Relaxed point defects in InGaSb2 (P-4m2)

Each is one defect in a periodic cell, named by the atoms that it adds and removes. Nearby atoms may have rearranged, and its site needn't be the most stable one. Unless it was free, the lattice is the bulk crystal's, which may come from another functional.

One In vacancy (Ga12In11Sb24), relaxed in r2SCAN+rVV10:
47
Lattice="-4.455 -8.9099 -6.3459 4.455 -8.9099 6.3459 -4.455 -22.2749 12.6918" pbc="T T T"
Sb -4.449 -10.771 -4.825
Ga -2.318 -11.128 -3.22
Ga -2.325 -6.697 -3.223
Sb -2.187 -13.366 -1.702
Sb -2.224 -8.915 -1.686
In -4.257 -17.807 -0.033
In -4.414 -13.386 0.007
In 0.005 -8.912 0.02
In 0.03 -13.507 0.064
In -0.031 -4.316 0.059
Sb -0.01 -15.959 1.528
Sb -4.434 -20.025 1.707
Sb -4.444 -15.602 1.73
Sb 0.039 -11.18 1.722
Sb 0.041 -6.645 1.716
Ga -2.133 -20.02 3.114
Ga -2.146 -15.606 3.123
Ga -6.701 -24.507 3.168
Ga -2.212 -11.153 3.178
Ga 2.265 -11.058 3.239
Ga 2.264 -6.758 3.241
Sb -6.676 -26.76 4.642
Sb -2.182 -22.251 4.632
Sb 2.203 -13.365 4.64
Sb -2.247 -17.818 4.653
Sb -2.296 -13.392 4.65
Sb 2.646 -8.904 4.826
In -4.408 -26.758 6.315
In -4.43 -22.265 6.333
In -0.042 -13.348 6.347
In -0.016 -17.837 6.357
Sb -4.493 -28.988 8.028
Sb -4.452 -24.523 8.014
Sb -4.458 -20.03 8.03
Sb -0.012 -20.072 8.074
Sb 0.004 -15.595 8.052
Ga -2.249 -28.948 9.498
Ga -2.258 -24.427 9.55
Ga 2.255 -15.587 9.521
Ga -2.262 -20.136 9.568
Sb -2.223 -31.181 10.99
Sb -2.284 -26.708 10.98
Sb 2.338 -17.826 11.005
Sb -2.631 -22.291 11.141
In -0.192 -22.289 12.618
In -0.043 -26.709 12.674
Sb -0.037 -24.485 14.389
